Relaxed structures from a DFT study of an O vacancy holding one H in amorphous Ga-Zn oxide (Ga:Zn = 1:2)

They can include metastable forms and reference structures, such as a clean host or a free molecule. Learned potentials proposed many of the starting structures, and made any amorphous part.

A periodic cell (Ga24HO83Zn48, charge +1), relaxed in r2SCAN:
156
Lattice="12.5613 0 0 0 12.5613 0 0 0 12.5613" pbc="T T T"
O 1.935 2.859 0.004
Zn 10.644 8.95 0.042
O 4.677 2.594 0.065
Zn 0.355 3.961 0.138
O 5.556 11.941 0.054
Ga 7.122 11.015 0.175
Zn 6.351 3.57 0.416
O 6.635 9.262 0.537
O 2.609 12.081 0.483
O 7.539 1.811 0.585
O 11.043 10.76 0.626
O 2.937 9.371 0.732
O 0.71 7.404 0.917
Ga 8.798 6.357 1.024
O 10.367 7.286 1.102
O 9.037 4.492 1.251
Zn 4.876 9.135 1.27
O 8.261 11.636 1.432
Zn 3.298 2.678 1.46
Zn 4.386 12.315 1.488
Zn 2.399 7.723 1.712
Zn 10.727 3.665 1.793
O 12.304 4.906 1.832
Ga 11.92 6.738 1.982
O 4.397 7.409 2.036
Ga 10.02 11.451 1.95
O 6.214 4.444 2.071
Zn 2.364 10.607 2.091
Ga 7.841 0.898 2.184
Zn 5.848 6.279 2.26
O 9.782 0.707 2.532
H 0.567 1.12 2.454
O 7.782 6.638 2.543
O 4.453 10.581 2.54
O 3.657 1.059 2.745
Ga 7.934 4.34 2.781
O 6.357 0.093 3.011
O 2.187 3.135 3.041
Ga 1.838 1.167 3.346
O 7.781 2.53 3.273
Zn 0.476 4.066 3.463
O 10.443 10.536 3.481
O 1.427 11.388 3.475
O 11.28 3.087 3.612
O 2.043 7.747 3.617
O 11.907 7.201 3.727
Ga 5.765 11.036 3.749
Ga 10.517 1.449 4.022
Zn 3.867 7.382 3.983
Zn 5.016 1.038 4.15
O 8.969 4.9 4.239
O 6.984 9.762 4.201
Zn 12.173 11.189 4.234
Zn 3.135 4.229 4.29
O 4.52 5.541 4.296
Zn 8.59 6.801 4.364
Zn 8.884 10.281 4.588
Ga 0.921 6.863 4.829
O 1.365 5.054 4.873
Zn 2.702 11.401 4.891
O 11.495 0.312 5.05
Ga 7.566 2.587 5.111
Zn 11.293 8.508 5.099
O 4.618 11.752 5.051
O 1.973 0.827 5.175
Zn 10.295 3.937 5.195
O 6.838 6.868 5.298
O 9.338 8.42 5.346
O 4.555 8.649 5.283
O 9.325 2.059 5.422
Ga 6.359 8.616 5.488
O 6.113 1.597 5.566
Ga 5.686 5.504 5.699
O 12.334 10.005 5.773
O 8.396 11.562 5.904
O 3.467 3.404 6.098
O 6.833 4.097 6.059
O 12.094 7.078 6.273
O 2.176 7.237 6.346
Zn 9.559 0.312 6.453
Ga 2.596 1.851 6.574
O 2.669 10.394 6.597
Zn 12.443 0.789 6.654
Zn 2.752 5.289 6.747
Ga 3.351 8.613 6.672
Zn 5.246 2.689 6.838
O 11.208 4.193 6.817
Zn 4.471 11.668 6.995
O 9.144 6.331 7.144
Ga 8.817 8.163 7.145
Ga 10.964 5.957 7.22
O 7.078 8.855 7.199
Ga 0.869 10.327 7.197
O 4.68 5.665 7.277
O 3.864 0.892 7.488
Zn 7.425 11.086 7.463
O 1.091 2.012 7.626
Zn 7.958 4.894 7.553
O 10.757 1.007 7.744
Zn 0.755 7.126 7.93
Zn 0.224 3.728 7.991
O 0.42 11.919 8.031
O 1.491 5.191 8.201
O 8.369 3.245 8.315
O 4.153 8.349 8.264
O 5.764 11.348 8.305
O 1.043 9.007 8.483
Zn 5.954 7.775 8.585
Zn 10.055 2.568 8.69
O 5.347 3.096 8.689
O 9.546 8.788 8.681
O 8.879 11.58 8.725
Zn 10.972 12.046 8.832
Ga 5.022 4.885 8.942
O 11.626 6.428 8.866
Zn 1.351 0.719 9.234
O 6.696 5.816 9.166
Zn 4.611 1.105 9.277
O 11.675 3.243 9.543
Zn 7.095 2.737 9.598
Zn 2.931 8.808 9.675
Zn 2.075 5.527 10.024
Zn 10.233 7.459 9.96
Zn 12.498 9.499 9.977
Ga 9.146 10.152 9.98
Zn 5.644 10.481 10.017
Zn 8.151 0.227 10.123
O 6.342 1.051 10.181
O 6.345 8.655 10.209
O 10.955 10.768 10.212
O 2.923 1.341 10.269
O 3.816 4.779 10.308
Zn 11.347 4.984 10.269
O 9.569 5.711 10.517
O 3.772 10.35 10.483
O 9.468 1.58 10.572
O 2.078 7.391 10.615
Ga 7.8 5.464 10.693
O 0.219 0.605 10.954
Zn 11.409 1.916 11.005
O 7.655 11.052 10.962
Zn 3.414 3.094 11.142
O 11.709 8.125 11.144
O 7.364 3.793 11.294
O 0.448 5.324 11.303
O 0.982 10.398 11.312
O 9.09 8.804 11.351
Ga 0.615 7.171 11.673
Ga 7.321 8.331 11.673
Zn 12.056 11.54 11.772
Ga 2.672 10.602 11.887
Zn 1.861 0.968 12.012
Zn 5.947 1.154 12.061
Zn 9.01 2.746 12.137
O 7.504 6.558 12.215
O 11.051 3.022 12.553

A periodic cell (Ga24HO83Zn48, charge +1), relaxed in HSE06:
156
Lattice="12.5613 0 0 0 12.5613 0 0 0 12.5613" pbc="T T T"
O 1.936 2.856 0.022
Zn 10.656 8.954 0.035
O 4.687 2.612 0.089
Zn 0.36 3.968 0.136
O 5.57 11.969 0.071
Ga 7.117 11.02 0.173
Zn 6.351 3.59 0.436
O 6.615 9.275 0.521
O 2.606 12.076 0.479
O 7.54 1.829 0.603
O 11.041 10.769 0.626
O 2.922 9.375 0.741
O 0.74 7.374 0.904
Ga 8.835 6.381 1.031
O 10.414 7.283 1.085
O 9.05 4.524 1.278
Zn 4.859 9.151 1.271
O 8.262 11.646 1.417
Zn 3.292 2.674 1.476
Zn 4.379 12.312 1.49
Zn 2.423 7.706 1.705
Zn 10.737 3.684 1.777
O 12.316 4.907 1.83
Ga 10.014 11.456 1.943
Ga 11.95 6.74 1.979
O 4.426 7.41 2.028
O 6.265 4.533 2.06
Zn 2.345 10.627 2.083
Ga 7.834 0.89 2.185
Zn 5.964 6.392 2.171
O 9.771 0.71 2.529
H 0.564 1.115 2.47
O 7.838 6.794 2.511
O 4.446 10.59 2.543
O 3.657 1.059 2.75
Ga 7.947 4.309 2.781
O 6.369 0.076 3.025
O 2.18 3.118 3.058
O 7.736 2.524 3.277
Ga 1.843 1.161 3.361
Zn 0.471 4.054 3.458
O 10.431 10.553 3.473
O 1.423 11.39 3.484
O 11.266 3.09 3.6
O 2.062 7.707 3.605
O 11.93 7.212 3.718
Ga 5.76 11.026 3.751
Ga 10.518 1.454 4.005
Zn 3.884 7.339 3.971
Zn 5.026 1.014 4.156
O 8.946 4.913 4.223
O 6.971 9.758 4.211
Zn 12.162 11.194 4.237
Zn 3.1 4.21 4.329
Zn 8.576 6.822 4.342
O 4.481 5.511 4.352
Zn 8.877 10.27 4.587
Ga 0.931 6.849 4.821
O 1.338 5.042 4.875
Zn 2.703 11.398 4.896
O 11.487 0.328 5.044
Ga 7.548 2.585 5.116
Zn 11.3 8.502 5.1
O 4.621 11.741 5.054
O 1.983 0.825 5.186
Zn 10.279 3.939 5.173
O 6.822 6.859 5.273
O 4.551 8.628 5.278
O 9.311 2.067 5.394
O 9.345 8.42 5.356
Ga 6.349 8.602 5.485
O 6.098 1.607 5.578
Ga 5.685 5.498 5.703
O 12.33 10.01 5.774
O 8.403 11.551 5.907
O 3.448 3.396 6.134
O 6.833 4.097 6.064
O 12.094 7.071 6.261
O 2.175 7.231 6.34
Zn 9.558 0.323 6.411
Ga 2.589 1.84 6.593
O 2.662 10.381 6.593
Zn 12.43 0.781 6.664
Ga 3.348 8.607 6.661
Zn 5.233 2.708 6.844
O 11.206 4.205 6.788
Zn 2.771 5.304 6.773
Zn 4.476 11.679 7.001
O 9.143 6.327 7.143
Ga 8.817 8.153 7.144
Ga 10.961 5.958 7.207
O 7.076 8.824 7.189
Ga 0.868 10.322 7.192
O 4.701 5.653 7.299
O 3.854 0.887 7.507
Zn 7.442 11.068 7.465
O 1.08 2.006 7.63
Zn 7.957 4.89 7.567
O 10.739 0.987 7.734
Zn 0.746 7.126 7.914
Zn 0.212 3.732 7.971
O 0.411 11.908 8.029
O 1.486 5.192 8.202
O 8.369 3.245 8.327
O 4.146 8.338 8.252
O 5.773 11.314 8.291
O 1.038 9.005 8.474
Zn 5.95 7.773 8.586
Zn 10.044 2.539 8.691
O 5.35 3.097 8.701
O 9.529 8.779 8.684
O 8.88 11.561 8.736
Zn 10.955 12.012 8.806
O 11.618 6.424 8.85
Ga 5.03 4.88 8.965
Zn 1.336 0.727 9.241
O 6.698 5.804 9.193
Zn 4.601 1.14 9.289
O 11.66 3.246 9.525
Zn 7.096 2.747 9.613
Zn 2.934 8.799 9.667
Zn 2.077 5.529 10.019
Zn 10.238 7.458 9.956
Zn 12.51 9.497 9.98
Ga 9.148 10.141 9.988
Zn 5.636 10.459 10.003
Zn 8.139 0.209 10.119
O 6.343 1.056 10.186
O 6.348 8.64 10.213
O 10.954 10.755 10.209
O 2.917 1.358 10.28
O 3.814 4.775 10.314
Zn 11.345 4.986 10.254
O 9.568 5.717 10.518
O 3.773 10.328 10.501
O 9.464 1.561 10.569
O 2.074 7.389 10.611
Ga 7.806 5.47 10.712
O 0.211 0.615 10.958
Zn 11.405 1.93 10.994
O 7.659 11.04 10.969
O 11.72 8.121 11.137
Zn 3.414 3.102 11.175
O 7.374 3.801 11.31
O 0.445 5.319 11.295
O 0.986 10.413 11.304
O 9.09 8.805 11.36
Ga 0.616 7.159 11.667
Ga 7.324 8.338 11.677
Zn 12.049 11.537 11.759
Ga 2.668 10.593 11.891
Zn 1.854 0.969 12.01
Zn 5.956 1.173 12.067
Zn 9.008 2.725 12.126
O 7.522 6.57 12.228
O 11.044 3.023 12.548

A periodic cell (Ga24HO83Zn48, net moment 1 μB), relaxed in r2SCAN:
156
Lattice="12.5613 0 0 0 12.5613 0 0 0 12.5613" pbc="T T T"
O 4.716 2.692 0.041
Zn 0.405 3.999 0.019
Ga 6.92 10.954 0.169
O 5.408 11.977 0.218
Zn 6.364 3.65 0.497
O 6.467 9.201 0.49
O 11.083 10.753 0.546
O 2.396 12.233 0.472
O 2.903 9.427 0.626
O 7.464 1.832 0.705
Ga 8.901 6.311 0.908
O 10.456 7.253 0.963
O 0.656 7.702 0.958
O 9.068 4.426 1.199
Zn 4.664 8.98 1.209
O 8.187 11.58 1.3
Zn 3.346 2.698 1.391
Zn 4.112 12.042 1.604
Zn 10.809 3.729 1.651
O 12.349 4.989 1.74
Ga 9.922 11.337 1.815
Ga 11.955 6.805 1.939
O 4.601 7.281 2.034
Zn 1.173 12.11 1.958
H 12.319 0.548 2.073
Zn 1.716 8.912 2.059
Ga 7.864 0.844 2.221
O 6.373 4.55 2.159
Zn 6.216 6.484 2.218
O 9.777 0.599 2.393
O 8.068 6.817 2.458
O 4.405 10.405 2.666
O 3.904 1.111 2.756
Ga 8.058 4.208 2.798
O 2.22 3.105 2.997
O 1.239 10.665 3.164
O 6.546 12.526 3.168
Ga 11.272 1.132 3.282
Zn 0.503 4.131 3.327
O 7.846 2.449 3.387
O 11.42 2.957 3.42
O 10.355 10.448 3.364
Ga 2.194 1.282 3.529
O 12.04 7.333 3.67
Ga 5.835 10.923 3.725
Zn 3.859 7.258 3.76
O 2.141 8.144 3.823
O 9.174 4.864 4.128
Zn 5.172 0.891 4.223
O 7.036 9.657 4.189
Zn 2.999 10.283 4.237
Zn 12.106 10.921 4.17
Zn 8.696 6.741 4.312
Zn 3.058 4.188 4.391
O 4.369 5.516 4.483
Zn 8.885 10.22 4.585
O 1.348 5.14 4.673
O 11.524 0.226 4.848
Ga 0.997 6.945 4.823
O 4.578 11.623 4.944
Zn 10.372 3.659 5.038
O 6.847 6.755 5.058
Zn 11.261 8.404 5.147
Ga 7.579 2.552 5.221
O 4.559 8.549 5.201
O 1.763 1.074 5.274
O 9.337 8.365 5.361
Ga 6.365 8.479 5.41
O 6.152 1.524 5.682
Ga 5.708 5.472 5.689
O 9.25 2.255 5.845
O 12.226 9.944 5.811
O 8.496 11.544 5.901
Zn 9.747 0.368 5.986
O 6.838 4.083 6.108
O 3.462 3.449 6.225
O 12.118 6.985 6.236
O 2.664 10.244 6.318
O 2.197 7.147 6.379
Zn 0.027 0.699 6.516
Ga 3.392 8.515 6.627
Ga 2.578 1.9 6.709
O 11.261 4.088 6.73
Zn 4.274 11.582 6.835
Zn 5.227 2.582 6.932
Zn 2.911 5.337 6.888
Ga 10.96 5.853 7.142
O 9.147 6.252 7.088
Ga 8.778 8.082 7.144
O 7.014 8.648 7.142
Ga 0.936 10.293 7.074
O 4.831 5.773 7.362
Zn 7.354 11.38 7.385
O 3.884 0.862 7.453
O 10.858 0.925 7.538
Zn 7.936 4.839 7.605
O 1.084 2.023 7.74
Zn 0.724 7.104 7.944
O 0.592 11.893 7.888
Zn 10.177 2.71 7.998
Zn 0.308 3.759 8.067
O 5.646 11.429 8.216
O 1.548 5.222 8.255
O 4.149 8.449 8.253
O 1.056 9.004 8.414
Zn 5.906 7.676 8.536
O 5.46 3.092 8.726
O 8.557 3.427 8.661
O 9.482 8.734 8.681
Zn 10.728 12.088 8.726
O 11.579 6.362 8.8
O 8.737 11.585 8.775
Ga 5.136 4.864 8.989
Zn 1.337 0.627 9.196
O 6.795 5.785 9.209
Zn 4.662 0.744 9.265
O 11.554 3.292 9.417
Zn 2.909 8.928 9.647
Zn 7.167 2.654 9.668
Zn 10.278 7.449 9.936
Zn 12.493 9.586 9.868
Ga 9.05 10.109 9.944
Zn 5.613 10.401 9.909
Zn 2.141 5.619 10.085
O 10.887 10.792 10.08
O 2.98 1.285 10.215
O 6.296 8.578 10.161
Zn 8.085 0.155 10.287
O 6.305 1.024 10.282
O 3.852 4.784 10.276
Zn 11.352 4.976 10.298
O 3.73 10.51 10.444
O 2.117 7.491 10.609
Ga 7.894 5.399 10.707
O 0.148 0.681 10.846
Zn 11.259 1.96 10.798
O 9.656 5.786 10.755
O 9.423 1.349 10.874
O 7.436 10.963 10.938
Zn 3.529 3.046 11.027
O 11.765 8.19 11.045
O 0.952 10.541 11.194
O 0.479 5.462 11.305
O 7.388 3.768 11.362
O 9.038 8.837 11.359
Zn 11.948 11.617 11.622
Ga 0.691 7.318 11.726
Ga 7.259 8.298 11.657
Zn 1.783 1.101 11.842
Ga 2.612 10.653 11.894
Zn 5.892 1.153 12.183
Zn 8.969 2.682 12.212
O 7.5 6.529 12.209
O 11.175 3.055 12.448
O 1.992 2.919 12.501
Zn 10.673 8.939 12.517

A periodic cell (Ga24HO83Zn48, net moment 1 μB), relaxed in HSE06:
156
Lattice="12.5613 0 0 0 12.5613 0 0 0 12.5613" pbc="T T T"
Zn 0.386 4.014 0.029
O 4.712 2.708 0.07
Ga 6.922 10.966 0.167
O 5.422 11.997 0.237
Zn 6.366 3.658 0.506
O 6.469 9.219 0.488
O 11.073 10.756 0.537
O 2.392 12.239 0.464
O 2.908 9.451 0.642
O 7.466 1.841 0.715
Ga 8.888 6.336 0.942
O 10.454 7.252 0.967
O 0.651 7.697 0.958
O 9.061 4.456 1.22
Zn 4.667 8.976 1.215
O 8.194 11.591 1.291
Zn 3.349 2.683 1.43
Zn 4.107 12.027 1.603
Zn 10.798 3.755 1.653
O 12.343 5 1.744
Ga 9.924 11.341 1.809
Ga 11.952 6.814 1.943
Zn 1.163 12.084 1.939
H 12.311 0.554 2.028
O 4.602 7.281 2.04
Zn 1.723 8.901 2.062
Ga 7.865 0.834 2.219
O 6.386 4.562 2.166
Zn 6.217 6.487 2.242
O 9.778 0.599 2.391
O 8.062 6.881 2.465
O 4.41 10.404 2.678
O 3.895 1.1 2.763
Ga 8.055 4.188 2.804
O 2.214 3.084 3.028
O 1.248 10.667 3.171
O 6.561 12.506 3.174
Ga 11.283 1.135 3.256
Zn 0.506 4.121 3.312
O 7.829 2.44 3.386
O 11.42 2.954 3.405
O 10.361 10.452 3.35
Ga 2.2 1.268 3.553
O 12.035 7.331 3.671
Ga 5.832 10.915 3.738
Zn 3.853 7.252 3.764
O 2.132 8.121 3.817
O 9.161 4.858 4.124
Zn 5.187 0.873 4.218
O 7.026 9.659 4.224
Zn 12.11 10.92 4.171
Zn 8.687 6.736 4.309
Zn 2.998 10.31 4.255
Zn 3.038 4.189 4.411
O 4.363 5.502 4.481
Zn 8.892 10.195 4.572
O 1.331 5.134 4.666
O 11.558 0.239 4.817
Ga 0.994 6.934 4.814
O 4.576 11.624 4.949
Zn 10.372 3.655 5.025
O 6.829 6.74 5.034
Ga 7.581 2.54 5.22
Zn 11.27 8.404 5.156
O 4.558 8.531 5.214
O 1.803 1.034 5.294
O 9.345 8.35 5.365
Ga 6.359 8.458 5.416
O 6.148 1.533 5.679
Ga 5.699 5.466 5.681
O 9.256 2.246 5.81
O 12.233 9.948 5.814
Zn 9.783 0.374 5.947
O 8.562 11.528 5.889
O 6.825 4.073 6.102
O 3.454 3.434 6.228
O 12.116 6.973 6.225
O 2.667 10.23 6.326
O 2.193 7.139 6.367
Zn 0.047 0.69 6.511
Ga 3.383 8.507 6.628
Ga 2.599 1.878 6.721
O 11.264 4.087 6.719
Zn 5.242 2.65 6.893
Zn 2.912 5.342 6.902
Zn 4.32 11.598 6.855
Ga 10.964 5.844 7.136
O 9.155 6.237 7.088
Ga 8.787 8.06 7.142
O 7.021 8.573 7.136
Ga 0.945 10.291 7.077
O 4.832 5.716 7.36
Zn 7.411 11.341 7.353
O 3.899 0.862 7.49
O 10.872 0.915 7.519
Zn 7.934 4.838 7.607
O 1.094 2.024 7.726
Zn 0.721 7.107 7.92
O 0.596 11.888 7.89
Zn 10.19 2.699 7.985
Zn 0.31 3.754 8.055
O 5.715 11.284 8.134
O 1.547 5.222 8.259
O 4.12 8.365 8.255
O 1.058 9 8.409
O 8.538 3.379 8.596
Zn 5.909 7.69 8.553
O 5.443 3.07 8.732
O 9.477 8.732 8.671
Zn 10.728 12.058 8.686
O 11.585 6.363 8.784
O 8.753 11.577 8.78
Ga 5.132 4.849 9.003
Zn 1.301 0.655 9.204
O 6.783 5.763 9.221
Zn 4.62 1.038 9.298
O 11.553 3.291 9.407
Zn 7.192 2.666 9.685
Zn 2.931 8.91 9.658
Zn 10.284 7.451 9.922
Zn 12.514 9.576 9.877
Ga 9.063 10.106 9.94
Zn 5.616 10.423 9.885
Zn 2.139 5.644 10.076
O 10.898 10.779 10.063
O 2.921 1.39 10.235
O 6.286 8.582 10.175
Zn 8.071 0.146 10.271
O 6.297 1.041 10.286
O 3.85 4.803 10.285
Zn 11.352 4.983 10.275
O 3.737 10.487 10.46
O 2.111 7.497 10.635
Ga 7.884 5.421 10.725
O 9.642 5.782 10.693
O 9.393 1.371 10.846
Zn 11.236 1.972 10.799
O 0.128 0.694 10.858
O 7.441 10.966 10.942
O 11.766 8.182 11.044
Zn 3.471 3.123 11.125
O 0.958 10.552 11.194
O 0.473 5.459 11.303
O 7.393 3.787 11.37
O 9.035 8.846 11.352
Zn 11.939 11.608 11.602
Ga 0.681 7.307 11.733
Ga 7.259 8.32 11.659
Zn 1.759 1.118 11.856
Ga 2.614 10.652 11.893
Zn 5.889 1.169 12.19
Zn 8.964 2.677 12.212
O 7.519 6.553 12.214
O 11.153 3.06 12.456
Zn 10.668 8.935 12.51
O 1.974 2.928 12.559

A periodic cell (Ga24HO83Zn48, charge -1), relaxed in r2SCAN:
156
Lattice="12.5613 0 0 0 12.5613 0 0 0 12.5613" pbc="T T T"
O 4.691 2.681 0.1
Ga 6.955 10.945 0.204
O 2.268 12.091 0.237
O 5.457 11.981 0.25
O 6.473 9.193 0.467
O 10.98 10.737 0.489
Zn 6.331 3.645 0.604
O 2.954 9.455 0.67
O 7.48 1.846 0.817
O 10.489 7.194 0.913
O 0.64 7.759 0.938
Ga 8.897 6.315 0.965
Zn 4.703 8.947 1.25
Zn 3.179 2.565 1.326
O 9.092 4.436 1.28
Zn 4.002 11.873 1.435
O 8.136 11.56 1.456
Zn 10.856 3.768 1.666
O 12.441 4.973 1.727
Ga 9.925 11.339 1.835
Ga 11.99 6.785 1.915
Zn 1.379 12.234 1.985
O 4.659 7.252 2.064
Zn 1.72 8.944 2.078
H 12.544 0.65 2.154
O 3 0.739 2.323
Ga 7.881 0.858 2.334
O 6.449 4.575 2.251
O 9.846 0.611 2.398
Zn 6.287 6.511 2.402
O 8.129 6.961 2.478
O 4.464 10.422 2.689
Ga 8.107 4.154 2.889
O 2.465 3.186 3.033
O 1.335 10.731 3.173
O 6.498 0.112 3.311
Ga 11.383 1.148 3.261
Zn 0.665 4.017 3.261
O 11.489 2.975 3.405
O 10.401 10.448 3.374
O 7.893 2.428 3.541
Zn 3.812 7.258 3.739
O 11.967 7.26 3.662
Ga 5.882 11.001 3.726
O 2.06 8.03 3.776
Ga 3.143 1.586 3.968
Zn 12.18 10.941 4.13
O 9.227 4.888 4.165
O 7.068 9.7 4.175
Zn 3.074 10.45 4.236
Zn 8.764 6.765 4.309
Zn 3.09 4.259 4.516
O 4.36 5.604 4.612
Zn 8.916 10.249 4.611
Zn 5.299 0.951 4.67
O 1.3 5.071 4.708
O 11.589 0.229 4.826
Ga 0.952 6.87 4.807
O 6.845 6.744 4.93
Zn 10.503 3.708 5.017
Zn 11.271 8.426 5.103
O 4.551 8.567 5.13
O 4.692 11.572 5.058
O 1.772 1.26 5.221
Ga 6.359 8.477 5.33
Ga 7.704 2.504 5.4
O 9.347 8.383 5.371
Ga 5.761 5.491 5.726
O 12.222 9.961 5.776
Zn 9.869 0.378 5.946
O 9.432 2.304 5.875
O 8.549 11.621 5.878
O 6.819 4.039 6.147
O 6.555 1.288 6.162
O 12.105 7.006 6.224
O 2.663 10.256 6.272
O 3.514 3.547 6.399
O 2.195 7.138 6.367
Zn 0.12 0.731 6.467
Ga 3.382 8.52 6.543
Ga 2.587 1.967 6.727
O 11.315 4.133 6.749
Zn 4.21 11.555 6.921
Zn 5.27 2.531 6.967
Zn 2.976 5.404 6.979
Ga 0.935 10.303 7.029
Ga 10.939 5.883 7.134
O 9.115 6.242 7.081
Ga 8.733 8.079 7.127
O 6.954 8.528 7.082
Zn 7.293 11.82 7.295
O 3.897 0.895 7.433
O 4.933 5.858 7.44
O 10.945 0.912 7.538
Zn 7.948 4.824 7.691
O 1.098 2.074 7.768
O 0.732 11.928 7.803
Zn 0.715 7.102 7.924
Zn 10.231 2.709 7.953
Zn 0.331 3.803 8.083
O 4.121 8.53 8.182
O 1.56 5.279 8.303
O 5.631 11.533 8.275
O 1.014 9.009 8.369
Zn 5.836 7.649 8.485
O 8.565 3.329 8.627
O 9.433 8.749 8.652
Zn 10.635 12.137 8.742
O 5.483 3.085 8.777
O 11.547 6.398 8.788
O 8.663 11.654 8.76
Ga 5.17 4.849 9.037
Zn 1.347 0.646 9.157
Zn 4.691 0.712 9.272
O 6.838 5.724 9.277
O 11.565 3.299 9.427
Zn 2.832 8.927 9.547
Zn 7.187 2.648 9.715
Zn 12.359 9.529 9.77
Zn 10.181 7.438 9.925
Ga 8.984 10.125 9.903
Zn 5.586 10.368 9.871
O 10.825 10.785 10.031
Zn 2.159 5.634 10.139
O 6.276 8.55 10.117
O 3.004 1.289 10.178
Zn 8.067 0.166 10.326
O 3.866 4.786 10.307
Zn 11.365 5.004 10.271
O 6.306 1.038 10.356
O 3.691 10.465 10.395
O 2.113 7.518 10.613
O 9.647 5.745 10.723
O 0.111 0.613 10.777
Zn 11.259 1.951 10.795
Ga 7.894 5.358 10.79
O 9.431 1.317 10.939
Zn 3.555 3.022 11.023
O 11.693 8.153 11.007
O 7.458 10.954 10.969
O 0.858 10.319 11.166
O 0.47 5.498 11.302
O 9.006 8.802 11.303
O 7.394 3.73 11.45
Ga 7.234 8.273 11.629
Zn 11.959 11.542 11.59
Ga 0.657 7.374 11.7
Zn 1.764 1.052 11.76
Ga 2.53 10.516 11.815
O 7.51 6.523 12.242
Zn 5.906 1.175 12.256
Zn 8.986 2.651 12.283
O 1.932 2.885 12.394
O 11.155 3.039 12.464
Zn 0.382 4.005 12.533
Zn 10.627 8.906 12.494

A periodic cell (Ga24HO83Zn48, charge -1), relaxed in HSE06:
156
Lattice="12.5613 0 0 0 12.5613 0 0 0 12.5613" pbc="T T T"
O 4.696 2.671 0.098
Ga 6.96 10.943 0.213
O 2.267 12.091 0.235
O 5.465 11.977 0.259
O 6.476 9.193 0.468
O 10.974 10.743 0.491
Zn 6.34 3.623 0.592
O 2.952 9.467 0.676
O 7.489 1.836 0.809
O 10.475 7.207 0.948
O 0.634 7.753 0.939
Ga 8.89 6.324 0.986
Zn 4.7 8.945 1.246
Zn 3.181 2.558 1.325
O 9.095 4.454 1.296
Zn 3.999 11.865 1.433
O 8.144 11.562 1.453
Zn 10.856 3.78 1.665
O 12.439 4.979 1.731
Ga 9.926 11.345 1.837
Ga 11.989 6.787 1.922
O 4.637 7.248 2.049
Zn 1.377 12.231 1.984
H 12.522 0.65 2.139
Zn 1.719 8.938 2.079
O 6.449 4.555 2.235
O 2.995 0.738 2.318
Ga 7.881 0.858 2.331
Zn 6.253 6.474 2.342
O 9.843 0.613 2.4
O 8.089 6.952 2.483
O 4.468 10.419 2.69
Ga 8.103 4.155 2.886
O 2.469 3.186 3.031
O 1.331 10.733 3.175
O 6.506 0.099 3.302
Ga 11.376 1.153 3.258
Zn 0.67 4.017 3.261
O 11.491 2.975 3.401
O 10.394 10.459 3.374
O 7.883 2.432 3.535
Zn 3.826 7.264 3.744
O 11.984 7.268 3.663
Ga 5.876 10.998 3.728
O 2.071 8.031 3.777
Ga 3.131 1.585 3.961
Zn 12.174 10.943 4.136
O 9.212 4.889 4.166
O 7.059 9.709 4.199
Zn 3.067 10.457 4.237
Zn 8.73 6.764 4.311
Zn 3.107 4.27 4.497
Zn 5.308 0.953 4.646
O 4.391 5.599 4.589
Zn 8.914 10.246 4.618
O 1.318 5.082 4.693
O 11.587 0.235 4.817
Ga 0.963 6.872 4.801
Zn 10.494 3.71 5.011
O 6.854 6.759 4.998
O 4.683 11.571 5.048
Zn 11.274 8.418 5.114
O 4.558 8.559 5.148
O 1.768 1.265 5.216
Ga 7.7 2.52 5.393
O 9.35 8.38 5.381
Ga 6.359 8.488 5.355
Ga 5.758 5.497 5.738
O 12.234 9.955 5.776
Zn 9.867 0.387 5.937
O 9.425 2.304 5.858
O 8.562 11.612 5.898
O 6.537 1.322 6.133
O 6.824 4.054 6.145
O 12.109 6.993 6.217
O 2.665 10.249 6.278
O 3.51 3.551 6.382
O 2.199 7.136 6.361
Zn 0.12 0.732 6.466
Ga 3.379 8.519 6.546
Ga 2.59 1.971 6.711
O 11.308 4.141 6.744
Zn 4.215 11.576 6.912
Zn 5.27 2.554 6.957
Zn 2.971 5.401 6.984
Ga 0.94 10.302 7.029
Ga 10.94 5.886 7.137
O 9.123 6.249 7.101
Ga 8.734 8.079 7.132
O 6.963 8.554 7.101
Zn 7.307 11.759 7.317
O 3.896 0.907 7.428
O 4.928 5.843 7.447
O 10.942 0.907 7.535
Zn 7.95 4.827 7.694
O 1.108 2.081 7.754
O 0.743 11.929 7.79
Zn 10.235 2.709 7.95
Zn 0.715 7.102 7.909
Zn 0.33 3.804 8.073
O 4.111 8.505 8.184
O 1.561 5.281 8.309
O 5.63 11.52 8.272
O 1.013 9.01 8.366
Zn 5.839 7.661 8.492
O 8.561 3.319 8.606
O 9.43 8.746 8.657
Zn 10.616 12.128 8.732
O 5.482 3.087 8.775
O 11.555 6.402 8.782
O 8.664 11.633 8.778
Ga 5.17 4.845 9.044
Zn 1.341 0.659 9.146
Zn 4.694 0.744 9.261
O 6.832 5.718 9.29
O 11.568 3.305 9.423
Zn 2.833 8.918 9.551
Zn 7.188 2.661 9.714
Zn 12.368 9.518 9.783
Zn 10.188 7.437 9.924
Ga 8.996 10.115 9.915
Zn 5.575 10.366 9.878
O 10.831 10.777 10.024
Zn 2.163 5.643 10.141
O 6.271 8.55 10.131
O 3.003 1.298 10.174
Zn 8.067 0.152 10.337
O 6.317 1.04 10.348
O 3.865 4.785 10.307
Zn 11.368 5.011 10.263
O 3.683 10.451 10.408
O 2.11 7.519 10.629
O 9.642 5.744 10.7
O 0.113 0.617 10.771
Zn 11.268 1.962 10.797
Ga 7.895 5.365 10.797
O 9.443 1.308 10.921
Zn 3.549 3.027 11.038
O 11.696 8.143 11.018
O 7.468 10.945 10.984
O 0.857 10.321 11.171
O 0.471 5.495 11.307
O 9.007 8.8 11.308
O 7.413 3.733 11.448
Ga 7.238 8.28 11.633
Zn 11.953 11.539 11.579
Zn 1.767 1.048 11.749
Ga 0.656 7.363 11.708
Ga 2.523 10.515 11.82
Zn 5.904 1.164 12.247
O 7.522 6.532 12.245
Zn 8.992 2.629 12.269
O 1.931 2.879 12.401
O 11.155 3.04 12.47
Zn 0.387 4.009 12.542
Zn 10.629 8.906 12.5
